Relaxed structures from a DFT study of a C vacancy near the interface of SiO2 on 4H-SiC(11-20)

They can include metastable forms and reference structures, such as a clean host or a free molecule. Learned potentials proposed many of the starting structures, and made any amorphous part.

A periodic cell (C79H4O57Si106, charge -3, net moment 1 μB), relaxed in HSE06:
246
Lattice="10.6618 0 0 0 10.0772 0 0.455 0.5969 26.1351" pbc="T T T"
C 8.126 2.102 0.537
C 2.858 2.128 0.616
C 6.463 9.514 0.616
Si 8.19 0.191 0.707
Si 4.585 5.212 0.739
C 4.58 7.102 0.67
C 9.959 7.141 0.736
Si 6.37 7.618 0.689
Si 1.039 7.802 0.714
Si 1.046 2.628 0.786
Si 6.352 2.717 0.792
C 0.926 4.515 0.772
C 6.345 4.59 0.838
Si 9.912 5.309 0.816
Si 2.659 0.233 0.878
Si 0.402 0.074 2.156
Si 5.494 0.14 2.178
Si 3.724 2.691 2.207
Si 9.062 2.69 2.153
C 3.694 4.578 2.247
C 7.288 7.097 2.24
Si 9.073 7.765 2.232
C 9.126 9.651 2.193
C 0.16 2.017 2.256
C 5.487 2.033 2.268
C 9.038 4.582 2.291
Si 1.91 5.213 2.25
Si 7.271 5.213 2.327
C 1.951 7.112 2.277
Si 3.714 7.727 2.255
C 3.736 9.619 2.27
Si 8.212 0.176 3.731
C 2.829 2.057 3.75
C 8.168 2.067 3.72
C 6.422 9.608 3.722
Si 2.855 0.16 3.802
Si 1.044 2.669 3.779
Si 6.386 2.667 3.786
C 1.047 4.567 3.797
C 6.367 4.56 3.818
Si 4.596 5.201 3.789
Si 9.939 5.205 3.807
C 4.624 7.096 3.775
C 9.945 7.107 3.775
Si 1.068 7.728 3.795
Si 6.399 7.725 3.769
C 1.1 9.603 3.82
Si 0.181 0.158 5.312
Si 5.52 0.151 5.288
C 5.498 2.044 5.304
C 0.163 2.052 5.317
Si 3.718 2.671 5.299
Si 9.053 2.677 5.288
C 3.716 4.561 5.317
C 9.047 4.567 5.326
Si 1.942 5.193 5.328
Si 7.271 5.195 5.336
C 1.954 7.083 5.327
C 7.284 7.091 5.304
Si 3.729 7.713 5.315
Si 9.06 7.721 5.309
C 3.748 9.601 5.324
C 9.063 9.61 5.29
C 2.828 2.045 6.829
C 8.162 2.047 6.822
Si 6.383 2.666 6.842
C 4.619 7.082 6.839
C 9.948 7.086 6.841
Si 6.394 7.709 6.842
C 6.399 9.595 6.825
Si 8.171 10.229 6.832
Si 1.052 2.668 6.86
C 1.053 4.558 6.859
C 6.383 4.557 6.856
Si 4.608 5.187 6.858
Si 9.941 5.19 6.859
Si 1.064 7.71 6.857
C 1.062 9.6 6.853
Si 2.841 10.228 6.855
C 0.162 2.043 8.393
C 5.491 2.037 8.352
Si 3.713 2.659 8.382
Si 9.049 2.662 8.377
C 3.718 4.551 8.383
C 9.05 4.553 8.379
Si 1.944 5.183 8.401
Si 7.274 5.184 8.392
C 1.952 7.08 8.386
C 7.285 7.078 8.367
Si 3.728 7.704 8.379
Si 9.059 7.705 8.381
C 3.723 9.592 8.385
C 9.056 9.593 8.366
Si 0.17 10.226 8.394
Si 5.5 10.221 8.374
C 2.822 2.035 9.898
C 8.154 2.033 9.896
Si 6.371 2.653 9.901
C 1.053 4.55 9.928
C 6.382 4.544 9.907
Si 4.606 5.172 9.933
Si 9.941 5.175 9.919
C 4.619 7.07 9.891
C 9.955 7.071 9.905
Si 1.064 7.705 9.927
Si 6.396 7.696 9.909
C 1.053 9.595 9.924
C 6.383 9.582 9.899
Si 2.833 10.225 9.938
Si 8.157 10.216 9.908
Si 1.052 2.658 9.955
C 5.483 2.033 11.387
C 9.047 4.535 11.436
C 7.311 7.046 11.417
C 1.953 7.076 11.449
Si 3.731 7.696 11.428
Si 9.073 7.696 11.445
C 9.051 9.582 11.428
C 10.812 2.052 11.502
Si 3.699 2.635 11.481
Si 9.037 2.643 11.452
C 3.711 4.531 11.45
Si 1.95 5.176 11.475
Si 7.264 5.151 11.458
C 3.711 9.582 11.469
Si 5.48 10.226 11.456
Si 10.825 10.236 11.472
C 4.67 6.995 12.872
Si 6.409 7.672 12.931
C 6.366 9.531 12.943
C 2.816 2.046 12.968
C 8.108 1.99 12.953
Si 6.311 2.588 13.009
C 6.37 4.504 12.982
C 1.074 4.59 13.027
Si 4.592 5.113 13.014
Si 9.947 5.18 12.958
C 9.969 7.069 12.985
Si 1.092 7.728 13.001
C 1.038 9.602 12.998
Si 8.108 10.172 12.961
Si 2.825 10.277 13.035
Si 1.111 2.681 13.076
C 5.436 1.876 14.352
Si 8.968 2.667 14.421
Si 3.869 7.645 14.364
C 9.012 9.498 14.447
C 9.013 4.551 14.467
Si 7.219 5.18 14.506
C 7.263 7.058 14.495
C 2.074 7.181 14.516
Si 9.015 7.64 14.502
C 3.755 9.469 14.493
Si 5.496 10.217 14.509
Si 10.72 10.185 14.485
C 10.731 2.006 14.571
C 3.694 4.562 14.59
Si 1.986 5.298 14.555
Si 3.828 2.564 14.869
H 8.501 9.886 15.334
H 2.727 1.771 15.456
O 4.778 7.201 15.689
O 6.338 4.793 15.833
O 0.948 5.034 15.789
O 9.694 6.878 15.837
O 3.124 9.379 15.829
O 6.237 9.404 15.782
O 0.604 9.456 15.843
Si 10.007 5.27 15.876
Si 6.297 7.785 15.918
Si 1.808 8.379 15.938
O 8.482 2.285 15.97
O 0.355 2.401 15.963
Si 4.742 4.527 16.149
O 4.387 3.01 16.493
Si 9.719 2.781 16.906
O 9.615 4.396 17.201
O 6.899 7.45 17.409
O 1.623 7.617 17.359
O 4.36 5.287 17.565
O 9.767 2.078 18.337
Si 1.605 7.902 18.935
Si 7.043 8.132 18.866
Si 4.465 4.597 19.003
O 8.448 8.941 18.973
O 5.731 9.045 19.08
O 3.766 3.179 19.282
O 3.099 8.373 19.274
O 0.437 8.967 19.286
O 6.021 4.415 19.384
O 3.928 0.65 19.612
Si 9.315 2.184 19.872
O 1.35 6.599 19.878
Si 4.333 9.205 19.85
O 7.777 2.61 20.014
Si 9.677 9.27 19.982
O 3.763 5.596 20.059
O 7.065 7.128 20.125
Si 3.303 1.973 20.207
O 1.691 2.04 20.264
O 9.557 0.719 20.469
Si 6.846 3.772 20.601
O 10.157 3.246 20.75
Si 2.404 5.862 20.87
Si 0.989 3.051 21.314
O 7.646 4.96 21.328
O 1.715 4.497 21.393
O 9.597 8.454 21.365
O 4.5 8.783 21.406
Si 7.024 6.423 21.57
O 5.894 3.214 21.749
O 3.694 1.998 21.781
O 2.882 6.79 22.122
O 5.518 6.478 22.173
Si 4.305 7.532 22.42
Si 4.993 2.28 22.675
O 7.95 7.071 22.709
O 1.037 2.352 22.78
Si 8.868 8.381 22.798
O 5.812 0.952 23.039
O 7.919 9.634 23.128
O 4.362 8.097 23.931
O 9.982 8.188 23.937
Si 7.124 0.692 23.954
O 8.018 2.042 23.973
O 4.566 2.991 24.042
O 10.054 3.707 24.095
Si 0.886 3.108 24.199
O 2.236 4.018 24.375
O 7.6 4.556 24.453
Si 8.643 3.295 24.795
Si 3.66 3.695 25.162
Si 10.232 8.862 25.382
O 6.448 10.436 25.412
O 4.335 5.129 25.545
Si 7.781 5.772 25.54
O 7.476 7.393 25.495
Si 3.907 8.37 25.461
O 9.223 10.139 25.488
O 0.841 2.371 25.641
O 1.035 9.487 25.57
O 9.38 5.562 25.707
O 3.608 9.972 25.73
H 6.037 2.884 25.757
O 2.521 7.591 25.768
H 1.88 5.533 26.034

A periodic cell (C79H4O57Si106, charge -3, net moment 1 μB), relaxed in HSE06:
246
Lattice="10.6618 0 0 0 10.0772 0 0.455 0.5969 26.1351" pbc="T T T"
Si 1.37 7.495 0.412
C 8.17 2.105 0.532
C 2.867 2.109 0.617
C 6.563 9.515 0.602
Si 2.835 0.209 0.724
Si 8.295 0.183 0.68
Si 4.617 5.227 0.746
C 4.627 7.105 0.675
Si 6.409 7.62 0.682
Si 1.058 2.617 0.79
Si 6.39 2.722 0.788
C 0.957 4.49 0.793
C 6.379 4.594 0.841
Si 9.966 5.34 0.828
C 10.096 7.176 0.752
O 1.258 9.879 1.088
Si 5.549 0.144 2.169
Si 3.749 2.693 2.204
Si 9.07 2.727 2.159
C 1.991 7.089 2.245
C 7.339 7.109 2.233
Si 3.732 7.73 2.228
Si 9.14 7.757 2.223
C 3.77 9.637 2.219
C 9.148 9.654 2.231
Si 0.24 0.21 2.329
C 5.517 2.037 2.262
C 0.166 2.067 2.295
C 3.727 4.575 2.252
C 9.067 4.605 2.298
Si 1.946 5.213 2.264
Si 7.301 5.227 2.327
C 2.85 2.064 3.747
C 8.187 2.075 3.724
C 6.443 9.61 3.725
Si 2.881 0.167 3.773
Si 8.216 0.181 3.756
Si 1.073 2.698 3.809
Si 6.406 2.678 3.785
C 1.075 4.572 3.813
C 6.396 4.569 3.819
Si 4.624 5.211 3.788
Si 9.968 5.214 3.816
C 4.657 7.107 3.764
C 9.979 7.111 3.783
Si 1.104 7.717 3.755
Si 6.434 7.724 3.762
C 1.103 9.612 3.819
Si 0.2 0.16 5.337
Si 5.536 0.158 5.285
C 0.185 2.054 5.33
C 5.519 2.05 5.303
Si 3.741 2.679 5.299
Si 9.074 2.684 5.295
C 3.741 4.569 5.318
C 9.072 4.571 5.332
Si 1.968 5.204 5.333
Si 7.296 5.2 5.338
C 1.979 7.096 5.312
C 7.311 7.095 5.303
Si 3.756 7.717 5.301
Si 9.087 7.723 5.311
C 3.762 9.607 5.304
C 9.082 9.615 5.303
Si 2.862 0.156 6.849
Si 8.188 0.156 6.841
C 2.85 2.05 6.828
C 8.181 2.051 6.826
Si 6.403 2.671 6.843
C 4.64 7.088 6.833
C 9.972 7.091 6.844
Si 6.416 7.712 6.84
C 6.415 9.6 6.823
Si 1.074 2.675 6.868
C 1.077 4.565 6.863
C 6.405 4.561 6.857
Si 4.63 5.193 6.858
Si 9.965 5.195 6.864
Si 1.089 7.712 6.852
C 1.085 9.602 6.861
C 0.182 2.047 8.398
C 5.511 2.04 8.352
Si 3.734 2.663 8.382
Si 9.069 2.666 8.381
C 3.739 4.554 8.383
C 9.071 4.556 8.382
Si 1.966 5.187 8.405
Si 7.295 5.187 8.394
C 1.973 7.084 8.383
C 7.305 7.081 8.366
Si 3.75 7.707 8.375
Si 9.08 7.708 8.383
C 3.743 9.595 8.379
C 9.075 9.596 8.37
Si 0.19 10.23 8.4
Si 5.519 10.225 8.374
C 2.841 2.038 9.897
C 8.172 2.035 9.898
Si 6.39 2.656 9.902
C 6.402 4.546 9.908
C 1.073 4.553 9.931
Si 4.625 5.174 9.934
Si 9.96 5.177 9.923
C 4.638 7.073 9.888
C 9.974 7.073 9.907
Si 1.083 7.707 9.928
Si 6.415 7.698 9.909
C 1.072 9.597 9.927
C 6.402 9.585 9.899
Si 2.852 10.228 9.936
Si 8.175 10.218 9.912
Si 1.072 2.661 9.959
C 5.502 2.034 11.387
C 3.728 4.532 11.45
C 9.065 4.535 11.439
C 7.328 7.046 11.417
Si 3.748 7.697 11.425
Si 9.091 7.697 11.448
C 9.069 9.583 11.431
C 10.83 2.054 11.504
Si 3.718 2.636 11.481
Si 9.055 2.644 11.455
Si 1.967 5.178 11.478
Si 7.282 5.152 11.461
C 1.97 7.078 11.451
C 3.729 9.583 11.466
Si 5.498 10.227 11.456
Si 10.842 10.237 11.475
C 4.685 6.995 12.869
Si 6.425 7.67 12.931
C 6.384 9.53 12.943
C 2.833 2.046 12.966
C 8.125 1.99 12.954
Si 6.328 2.587 13.01
C 6.386 4.503 12.983
C 1.09 4.59 13.03
Si 4.607 5.112 13.015
Si 9.963 5.18 12.962
C 9.984 7.069 12.989
Si 1.106 7.728 13.004
C 1.055 9.601 13
Si 8.125 10.171 12.964
Si 2.841 10.277 13.033
Si 1.129 2.681 13.078
C 5.452 1.873 14.351
Si 8.985 2.665 14.424
Si 3.878 7.645 14.357
C 9.027 4.549 14.471
Si 7.232 5.177 14.51
C 7.276 7.055 14.496
C 2.086 7.181 14.522
Si 9.029 7.638 14.508
C 3.771 9.469 14.49
C 9.028 9.497 14.451
Si 5.513 10.213 14.509
Si 10.736 10.183 14.488
C 10.748 2.005 14.573
C 3.707 4.558 14.588
Si 2.001 5.297 14.558
Si 3.843 2.561 14.868
H 8.517 9.886 15.338
H 2.74 1.768 15.451
O 4.782 7.194 15.678
O 6.347 4.792 15.835
O 0.963 5.033 15.793
O 9.706 6.874 15.843
O 3.142 9.384 15.825
O 6.248 9.395 15.782
O 0.621 9.456 15.846
Si 10.021 5.265 15.881
Si 6.299 7.775 15.915
Si 1.829 8.383 15.947
O 8.499 2.28 15.97
O 0.373 2.397 15.965
Si 4.75 4.522 16.148
O 4.401 3.005 16.493
Si 9.736 2.771 16.91
O 9.632 4.387 17.205
O 6.869 7.418 17.408
O 1.657 7.639 17.379
O 4.336 5.288 17.549
O 9.783 2.06 18.337
Si 1.469 7.918 18.948
Si 6.893 8.089 18.875
Si 4.41 4.62 19.001
O 5.511 8.894 19.035
O 8.235 8.986 19.033
O 10.874 8.898 19.198
O 3.713 3.205 19.305
O 5.963 4.446 19.397
O 2.855 8.54 19.445
O 4.019 0.693 19.716
Si 9.285 2.174 19.857
O 7.763 2.664 19.945
O 1.246 6.584 19.854
Si 4.22 9.202 19.931
O 3.68 5.649 20.009
Si 9.517 9.251 19.985
O 6.934 7.092 20.135
Si 3.295 1.994 20.25
O 1.679 1.993 20.281
O 9.466 0.706 20.469
Si 6.818 3.787 20.582
O 10.132 3.208 20.759
Si 2.318 5.861 20.838
Si 0.965 3.019 21.312
O 1.678 4.471 21.354
O 7.578 4.972 21.356
O 9.495 8.423 21.365
O 4.438 8.749 21.473
Si 6.888 6.41 21.589
O 5.889 3.166 21.714
O 3.646 2.063 21.835
O 2.762 6.774 22.107
O 5.382 6.415 22.196
Si 4.183 7.488 22.473
Si 4.98 2.298 22.688
O 7.767 7.125 22.717
O 1.024 2.349 22.79
Si 8.775 8.363 22.806
O 5.798 0.969 23.056
O 7.938 9.689 23.139
Si 7.132 0.741 23.938
O 8.052 2.072 23.959
O 4.183 7.983 24.003
O 9.838 8.074 23.957
O 4.611 3.035 24.058
O 10.077 3.758 24.087
Si 0.899 3.133 24.193
O 2.259 4.027 24.363
O 7.637 4.581 24.458
Si 8.676 3.321 24.789
O 1.266 8.998 25.14
Si 3.672 3.708 25.168
Si 10.356 8.757 25.329
O 6.551 10.477 25.417
O 7.503 7.4 25.492
Si 3.853 8.433 25.549
O 3.862 10.125 25.537
O 9.518 10.156 25.546
O 0.84 2.404 25.636
O 4.337 5.136 25.573
Si 7.819 5.789 25.551
O 9.418 5.591 25.733
H 6.074 2.896 25.752
H 1.92 5.498 26.053

A periodic cell (C79H4O57Si106, charge -4), relaxed in HSE06:
246
Lattice="10.6618 0 0 0 10.0772 0 0.455 0.5969 26.1351" pbc="T T T"
C 8.13 2.097 0.533
C 2.898 2.169 0.602
C 6.46 9.513 0.618
Si 8.185 0.178 0.713
Si 4.587 5.227 0.741
C 4.576 7.111 0.676
C 9.94 7.146 0.729
Si 6.365 7.619 0.695
Si 1.069 2.621 0.796
Si 6.359 2.713 0.796
C 0.937 4.515 0.776
C 6.346 4.587 0.841
Si 9.927 5.322 0.813
Si 0.986 7.934 0.819
Si 2.676 0.281 0.895
Si 9.084 2.68 2.146
Si 0.484 10.041 2.08
Si 5.505 0.13 2.185
C 0.169 1.987 2.244
Si 3.744 2.698 2.202
C 7.281 7.092 2.248
Si 9.066 7.774 2.225
C 9.098 9.65 2.196
C 5.502 2.026 2.274
C 3.708 4.576 2.251
C 9.044 4.58 2.288
Si 1.92 5.211 2.259
Si 7.278 5.21 2.327
C 1.968 7.074 2.319
Si 3.708 7.721 2.265
C 3.76 9.613 2.277
Si 8.217 0.17 3.72
C 2.839 2.053 3.744
C 8.177 2.066 3.722
C 6.428 9.605 3.737
Si 2.859 0.156 3.786
Si 1.043 2.646 3.759
Si 6.398 2.662 3.785
C 1.05 4.548 3.801
C 6.374 4.555 3.823
Si 4.602 5.202 3.788
Si 9.947 5.201 3.799
C 4.632 7.093 3.788
C 9.949 7.104 3.774
Si 1.079 7.72 3.794
Si 6.401 7.724 3.772
C 1.121 9.591 3.817
Si 0.192 0.149 5.29
Si 5.523 0.144 5.287
C 0.168 2.042 5.317
C 5.503 2.039 5.308
Si 3.722 2.665 5.29
Si 9.06 2.671 5.28
C 3.721 4.554 5.319
C 9.053 4.562 5.328
Si 1.944 5.184 5.322
Si 7.278 5.191 5.333
C 1.957 7.072 5.344
C 7.291 7.086 5.31
Si 3.73 7.709 5.315
Si 9.068 7.717 5.301
C 3.752 9.597 5.327
C 9.07 9.605 5.289
C 2.832 2.039 6.829
C 8.166 2.042 6.823
Si 6.388 2.66 6.837
C 4.624 7.077 6.845
C 9.952 7.081 6.845
Si 6.399 7.704 6.839
C 6.405 9.59 6.83
Si 2.844 10.221 6.846
Si 8.179 10.223 6.823
Si 1.055 2.66 6.85
C 1.057 4.549 6.862
C 6.388 4.551 6.858
Si 4.612 5.182 6.853
Si 9.946 5.185 6.853
Si 1.069 7.704 6.856
C 1.065 9.593 6.851
C 0.166 2.037 8.394
C 5.495 2.031 8.354
Si 3.716 2.653 8.375
Si 9.053 2.656 8.371
C 3.721 4.545 8.384
C 9.054 4.547 8.38
Si 1.947 5.177 8.396
Si 7.278 5.179 8.388
C 1.955 7.075 8.393
C 7.289 7.072 8.371
Si 3.732 7.699 8.376
Si 9.063 7.7 8.376
C 3.726 9.587 8.386
C 9.059 9.588 8.367
Si 0.174 10.22 8.384
Si 5.504 10.215 8.368
C 2.825 2.03 9.899
C 8.157 2.029 9.897
Si 6.374 2.648 9.897
Si 1.055 2.652 9.948
C 1.056 4.545 9.93
C 6.386 4.539 9.909
Si 4.608 5.167 9.929
Si 9.944 5.17 9.915
C 4.622 7.065 9.894
C 9.958 7.066 9.907
Si 1.067 7.7 9.925
Si 6.399 7.691 9.906
C 1.056 9.59 9.924
C 6.386 9.578 9.901
Si 2.836 10.22 9.932
Si 8.16 10.211 9.902
C 5.487 2.028 11.388
Si 9.039 2.638 11.449
C 9.049 4.53 11.437
C 7.313 7.041 11.42
Si 3.734 7.691 11.425
Si 9.076 7.691 11.442
C 9.053 9.577 11.429
C 10.815 2.048 11.502
Si 3.702 2.63 11.476
C 3.713 4.526 11.45
Si 7.266 5.146 11.456
Si 1.951 5.171 11.471
C 1.955 7.072 11.452
C 3.714 9.578 11.469
Si 5.484 10.221 11.451
Si 10.827 10.231 11.466
C 4.672 6.991 12.873
Si 6.411 7.667 12.929
C 6.368 9.527 12.944
C 2.821 2.044 12.971
C 8.11 1.986 12.953
Si 6.312 2.582 13.007
C 6.372 4.499 12.983
C 1.075 4.586 13.027
Si 4.593 5.108 13.011
Si 9.948 5.175 12.956
C 9.97 7.065 12.987
Si 1.094 7.723 12.999
C 1.04 9.597 12.997
Si 8.11 10.167 12.958
Si 2.828 10.272 13.032
Si 1.113 2.676 13.07
C 5.439 1.873 14.353
Si 8.971 2.662 14.42
Si 3.869 7.642 14.361
C 9.014 9.494 14.446
C 9.013 4.547 14.468
Si 7.218 5.175 14.507
C 7.263 7.054 14.497
C 2.075 7.178 14.518
Si 9.016 7.636 14.501
C 3.757 9.466 14.492
Si 5.499 10.213 14.507
Si 10.722 10.181 14.48
C 10.733 2.002 14.567
C 3.694 4.557 14.587
Si 1.987 5.294 14.552
Si 3.825 2.557 14.858
H 8.504 9.883 15.334
H 2.728 1.764 15.454
O 4.777 7.199 15.688
O 6.335 4.788 15.834
O 0.949 5.033 15.789
O 9.694 6.874 15.839
O 3.126 9.377 15.828
O 6.238 9.4 15.782
O 0.606 9.456 15.841
Si 10.008 5.267 15.874
Si 6.295 7.781 15.919
Si 1.81 8.377 15.938
O 8.49 2.28 15.972
O 0.363 2.399 15.958
Si 4.737 4.519 16.147
O 4.383 3.003 16.49
Si 9.73 2.776 16.905
O 9.62 4.391 17.2
O 6.885 7.444 17.413
O 1.621 7.623 17.363
O 4.342 5.285 17.556
O 9.792 2.074 18.334
Si 1.579 7.915 18.939
Si 7.013 8.127 18.872
Si 4.453 4.611 19.003
O 8.412 8.947 18.976
O 5.695 9.03 19.076
O 3.762 3.193 19.298
O 3.059 8.412 19.294
O 0.396 8.967 19.271
O 6.013 4.438 19.369
O 3.943 0.669 19.628
Si 9.319 2.192 19.863
O 1.331 6.608 19.875
Si 4.312 9.215 19.87
O 7.787 2.646 19.965
O 3.749 5.622 20.044
Si 9.643 9.272 19.985
O 7.035 7.126 20.131
Si 3.305 1.985 20.229
O 1.692 2.041 20.267
O 9.529 0.725 20.463
Si 6.839 3.782 20.581
O 10.159 3.247 20.747
Si 2.391 5.874 20.867
Si 0.989 3.053 21.32
O 7.616 4.966 21.333
O 1.713 4.502 21.375
O 9.571 8.453 21.361
O 4.481 8.789 21.421
Si 6.991 6.428 21.583
O 5.886 3.181 21.699
O 3.684 2.007 21.802
O 2.858 6.802 22.117
O 5.485 6.487 22.184
Si 4.275 7.545 22.45
Si 4.997 2.292 22.684
O 7.922 7.08 22.707
O 1.043 2.361 22.78
Si 8.847 8.386 22.804
O 5.809 0.966 23.054
O 7.901 9.645 23.11
O 9.962 8.177 23.93
Si 7.127 0.699 23.97
O 8.019 2.051 23.967
O 4.594 3.056 24.022
O 4.31 8.105 23.953
O 10.061 3.704 24.087
Si 0.9 3.119 24.206
O 2.251 4.032 24.356
O 7.607 4.558 24.452
Si 8.652 3.298 24.805
Si 3.676 3.734 25.162
Si 10.229 8.864 25.376
O 6.44 10.436 25.414
O 4.337 5.178 25.528
O 7.472 7.386 25.499
Si 3.87 8.411 25.498
O 0.997 9.535 25.529
O 9.179 10.121 25.474
O 0.864 2.381 25.638
Si 7.787 5.768 25.551
O 9.386 5.543 25.712
O 3.631 10.023 25.733
H 6.038 2.882 25.763
O 2.482 7.682 25.849
H 1.897 5.552 26.05

A periodic cell (C79H4O57Si106, charge -4), relaxed in HSE06:
246
Lattice="10.6618 0 0 0 10.0772 0 0.455 0.5969 26.1351" pbc="T T T"
C 8.134 2.124 0.547
C 2.783 1.979 0.623
Si 1.309 7.98 0.559
C 6.489 9.527 0.615
Si 8.214 0.205 0.719
Si 4.588 5.187 0.746
C 4.607 7.077 0.675
Si 6.38 7.629 0.693
Si 2.622 9.937 0.731
Si 1.026 2.603 0.808
Si 6.358 2.729 0.795
C 0.95 4.512 0.779
C 6.364 4.599 0.847
Si 9.985 5.404 0.822
C 10.118 7.27 0.753
Si 5.467 0.142 2.162
Si 3.682 2.631 2.18
Si 9.046 2.755 2.169
C 3.688 4.542 2.248
C 7.319 7.126 2.236
Si 3.702 7.709 2.244
Si 9.119 7.801 2.224
C 9.097 9.684 2.24
Si 0.281 0.216 2.253
C 5.472 2.034 2.259
C 0.117 2.111 2.317
C 9.052 4.644 2.287
Si 1.917 5.223 2.262
Si 7.283 5.243 2.328
C 1.963 7.089 2.29
C 3.717 9.595 2.258
Si 8.179 0.197 3.748
C 8.147 2.093 3.729
C 6.395 9.619 3.727
Si 2.828 0.153 3.774
C 2.809 2.051 3.757
Si 1.032 2.704 3.81
Si 6.366 2.679 3.778
C 1.047 4.584 3.822
C 6.369 4.571 3.818
Si 4.591 5.194 3.78
Si 9.943 5.229 3.814
C 4.635 7.087 3.775
C 9.95 7.126 3.789
Si 1.078 7.731 3.778
Si 6.401 7.734 3.762
C 1.067 9.611 3.852
Si 0.167 0.164 5.335
Si 5.494 0.159 5.282
C 0.151 2.061 5.34
C 5.483 2.054 5.306
Si 3.702 2.674 5.293
Si 9.043 2.691 5.29
C 3.71 4.564 5.323
C 9.042 4.58 5.334
Si 1.94 5.212 5.334
Si 7.266 5.206 5.333
C 1.951 7.101 5.34
C 7.282 7.101 5.308
Si 3.727 7.717 5.304
Si 9.058 7.736 5.309
C 3.725 9.607 5.322
C 9.043 9.625 5.307
Si 8.156 0.163 6.838
C 2.817 2.052 6.837
C 8.149 2.058 6.831
Si 6.371 2.675 6.838
C 4.613 7.089 6.843
C 9.943 7.099 6.85
Si 6.387 7.718 6.837
C 6.382 9.605 6.829
Si 2.826 0.155 6.853
Si 1.042 2.679 6.868
C 1.048 4.57 6.87
C 6.376 4.566 6.859
Si 4.601 5.194 6.854
Si 9.936 5.203 6.86
Si 1.06 7.723 6.862
C 1.047 9.61 6.882
C 5.481 2.045 8.356
C 0.152 2.054 8.408
Si 3.703 2.667 8.381
Si 9.039 2.672 8.379
C 3.711 4.559 8.388
C 9.043 4.563 8.385
Si 1.938 5.193 8.404
Si 7.267 5.193 8.389
C 1.945 7.089 8.397
C 7.277 7.087 8.37
Si 3.721 7.712 8.377
Si 9.052 7.715 8.381
C 3.712 9.6 8.39
C 9.043 9.604 8.377
Si 0.16 10.236 8.406
Si 5.488 10.229 8.372
C 2.813 2.043 9.905
C 8.144 2.042 9.903
Si 6.361 2.661 9.899
C 1.046 4.559 9.937
C 6.375 4.552 9.909
Si 4.598 5.18 9.932
Si 9.934 5.184 9.92
C 4.611 7.078 9.896
C 9.947 7.08 9.911
Si 1.056 7.714 9.931
Si 6.388 7.704 9.907
C 1.042 9.603 9.94
C 6.373 9.591 9.903
Si 2.822 10.232 9.94
Si 8.146 10.225 9.911
Si 1.043 2.667 9.96
C 5.474 2.041 11.389
C 9.04 4.542 11.441
C 7.304 7.053 11.418
Si 3.723 7.703 11.429
Si 9.066 7.704 11.446
C 9.041 9.59 11.436
C 10.804 2.06 11.513
Si 3.69 2.642 11.481
Si 9.028 2.651 11.455
C 3.703 4.538 11.455
Si 1.942 5.184 11.478
Si 7.256 5.158 11.456
C 1.946 7.084 11.456
C 3.702 9.589 11.475
Si 5.471 10.233 11.455
Si 10.816 10.243 11.479
C 4.663 7.002 12.876
Si 6.402 7.677 12.928
C 6.358 9.537 12.944
C 8.099 1.996 12.957
C 2.809 2.054 12.976
Si 6.301 2.593 13.006
C 6.362 4.51 12.982
C 1.067 4.596 13.033
Si 4.584 5.119 13.015
Si 9.94 5.186 12.959
C 9.962 7.076 12.989
Si 1.085 7.734 13.004
C 1.03 9.608 13.008
Si 8.099 10.178 12.964
Si 2.817 10.282 13.038
Si 1.101 2.687 13.082
C 5.423 1.88 14.345
Si 8.959 2.672 14.423
Si 3.862 7.649 14.367
C 9.006 4.556 14.468
Si 7.213 5.184 14.504
C 7.256 7.063 14.49
C 2.067 7.185 14.521
Si 9.008 7.644 14.503
C 3.745 9.473 14.497
C 9.004 9.503 14.453
Si 5.486 10.222 14.505
Si 10.711 10.189 14.493
C 10.72 2.01 14.582
C 3.687 4.566 14.594
Si 1.979 5.302 14.559
Si 3.811 2.564 14.856
H 8.492 9.889 15.341
H 2.71 1.778 15.456
O 4.774 7.208 15.693
O 6.335 4.789 15.829
O 0.94 5.035 15.793
O 9.686 6.88 15.838
O 3.114 9.384 15.833
O 6.229 9.412 15.778
Si 9.998 5.272 15.877
Si 6.294 7.794 15.911
Si 1.8 8.38 15.943
O 0.594 9.457 15.852
O 8.463 2.294 15.969
O 0.336 2.402 15.977
Si 4.741 4.514 16.15
O 4.381 2.998 16.483
Si 9.696 2.783 16.915
O 9.602 4.401 17.203
O 6.92 7.464 17.388
O 1.618 7.608 17.357
O 4.377 5.259 17.576
O 9.721 2.078 18.343
Si 7.076 8.132 18.85
Si 1.631 7.874 18.939
Si 4.474 4.544 19.008
O 8.486 8.934 18.966
O 5.764 9.045 19.079
O 3.144 8.308 19.247
O 3.787 3.116 19.267
O 0.477 8.951 19.303
O 6.031 4.369 19.394
O 3.895 0.595 19.616
Si 4.355 9.165 19.845
Si 9.306 2.158 19.892
O 1.359 6.573 19.877
O 3.743 5.53 20.048
Si 9.71 9.245 19.994
O 7.76 2.547 20.071
O 7.112 7.089 20.068
Si 3.308 1.934 20.221
O 1.698 2.026 20.289
O 9.593 0.696 20.471
Si 6.85 3.745 20.63
O 10.156 3.228 20.746
Si 2.404 5.827 20.877
Si 0.979 3.028 21.339
O 7.702 4.936 21.292
O 1.699 4.477 21.409
O 9.62 8.421 21.37
O 4.535 8.73 21.39
Si 7.05 6.391 21.517
O 3.728 1.963 21.781
O 5.881 3.259 21.794
O 5.523 6.376 22.044
O 2.907 6.76 22.108
Si 4.359 7.457 22.387
Si 5.011 2.263 22.698
O 7.898 7.098 22.671
O 1.002 2.334 22.801
Si 8.868 8.369 22.802
O 5.887 0.961 23.005
O 7.986 9.673 23.104
Si 7.19 0.721 23.942
O 8.071 2.083 23.947
O 4.55 7.959 23.892
O 9.922 8.122 23.97
O 4.559 2.924 24.072
O 10.07 3.772 24.103
Si 0.873 3.103 24.225
O 2.247 3.966 24.38
O 7.645 4.597 24.47
Si 8.668 3.325 24.806
Si 3.64 3.598 25.209
O 1.111 9.475 25.282
Si 4.035 8.367 25.386
Si 10.305 8.885 25.353
O 6.552 10.484 25.4
O 7.477 7.417 25.492
O 3.953 10.011 25.482
O 9.291 10.164 25.517
O 4.343 5.025 25.591
Si 7.811 5.807 25.565
O 2.634 7.574 25.63
O 0.765 2.386 25.668
H 6.055 2.908 25.749
O 9.415 5.672 25.737
H 1.929 5.536 26.056
